Relaxed structures: Cs2LiCrBr6

Films of Cs2LiCrBr6 were cut with (10-10) or (11-20) faces. Each has the bulk's composition, and bare surfaces. The in-plane lattice was held at the bulk's, and all atoms relaxed.

Cs2LiCrBr6 (P-3m1), spin-polarized, relaxed in PBEsol (GPAW):
{"group": "P-3m1", "cell": {"a": 7.445, "c": 6.345}, "sites": [["Br", "6i", 0.158, 0.316, 0.7291], ["Cr", "1b", 0, 0, 0.5], ["Cs", "2d", "1/3", "2/3", 0.2591], ["Li", "1a", 0, 0, 0]]}

The (10-10) surface of Cs2LiCrBr6 (P-3m1), 12.9 Å film, spin-polarized, relaxed in r2SCAN (VASP):
20
Lattice="6.4042 0 0 0 7.5792 0 0 0 23.7472" pbc="T T F"
Br 1.668 3.79 6.535
Cs 1.523 0 6.669
Br 4.615 1.993 7.525
Br 4.615 5.586 7.525
Li 6.342 3.79 8.509
Cr 3.163 3.79 8.558
Br 1.692 2.023 9.639
Br 1.692 5.557 9.639
Br 4.659 3.79 10.603
Cs 4.752 0 10.77
Cs 1.652 3.79 12.977
Br 1.745 0 13.144
Br 4.713 1.767 14.108
Br 4.713 5.812 14.108
Li 0.062 0 15.238
Cr 3.241 0 15.189
Br 1.789 1.796 16.223
Br 1.789 5.783 16.223
Cs 4.881 3.79 17.078
Br 4.736 0 17.212

The (10-10) surface of Cs2LiCrBr6 (P-3m1), 12.9 Å film, spin-polarized, relaxed in PBEsol (GPAW):
20
Lattice="6.3454 0 0 0 7.4448 0 0 0 23.7472" pbc="T T F"
Br 1.675 3.722 6.606
Cs 1.548 0 6.772
Br 4.576 1.941 7.591
Br 4.576 5.504 7.591
Cr 3.146 3.722 8.614
Li 6.302 3.722 8.576
Br 1.693 1.975 9.69
Br 1.693 5.47 9.69
Br 4.618 3.722 10.644
Cs 4.677 0 10.781
Cs 1.668 3.722 12.966
Br 1.727 0 13.103
Br 4.653 1.748 14.057
Br 4.653 5.697 14.057
Cr 3.199 0 15.133
Li 0.043 0 15.171
Br 1.77 1.781 16.156
Br 1.77 5.664 16.156
Cs 4.798 3.722 16.975
Br 4.67 0 17.141

The (11-20) surface of Cs2LiCrBr6 (P-3m1), 11.2 Å film, spin-polarized, relaxed in r2SCAN (VASP):
30
Lattice="6.4042 0 0 0 13.1275 0 0 0 23.975" pbc="T T F"
Br 4.666 5.552 6.455
Br 1.739 7.575 6.455
Li 0 6.564 8.043
Br 1.748 4.467 8.228
Cr 3.202 6.564 8.186
Br 4.656 8.661 8.228
Cs 4.859 2.506 8.363
Cs 1.545 10.622 8.363
Br 4.698 5.583 10.026
Br 1.707 7.544 10.026
Br 1.728 1.006 10.187
Br 4.677 12.122 10.187
Li 0 0 11.988
Cr 3.202 0 11.988
Br 4.667 2.055 11.988
Cs 1.628 4.45 11.988
Cs 4.776 8.677 11.988
Br 1.737 11.072 11.988
Br 1.728 1.006 13.788
Br 4.677 12.122 13.788
Br 4.698 5.583 13.949
Br 1.707 7.544 13.949
Cs 4.859 2.506 15.612
Cs 1.545 10.622 15.612
Br 1.748 4.467 15.747
Br 4.656 8.661 15.747
Cr 3.202 6.564 15.789
Li 0 6.564 15.932
Br 4.666 5.552 17.52
Br 1.739 7.575 17.52

The (11-20) surface of Cs2LiCrBr6 (P-3m1), 11.2 Å film, spin-polarized, relaxed in PBEsol (GPAW):
30
Lattice="6.3454 0 0 0 12.8948 0 0 0 23.975" pbc="T T F"
Br 4.615 5.443 6.54
Br 1.73 7.451 6.54
Li 0 6.447 8.147
Br 1.742 4.369 8.3
Cr 3.173 6.447 8.259
Br 4.603 8.526 8.3
Cs 4.795 2.472 8.433
Cs 1.551 10.423 8.433
Br 4.651 5.484 10.083
Br 1.694 7.411 10.083
Br 1.72 0.992 10.2
Br 4.625 11.902 10.2
Li 0 0 11.988
Cr 3.173 0 11.988
Br 4.615 2.041 11.988
Cs 1.645 4.359 11.988
Cs 4.701 8.536 11.988
Br 1.731 10.854 11.988
Br 1.72 0.992 13.775
Br 4.625 11.902 13.775
Br 4.651 5.484 13.892
Br 1.694 7.411 13.892
Cs 4.795 2.472 15.542
Cs 1.551 10.423 15.542
Br 1.742 4.369 15.675
Cr 3.173 6.447 15.716
Br 4.603 8.526 15.675
Li 0 6.447 15.828
Br 4.615 5.443 17.435
Br 1.73 7.451 17.435
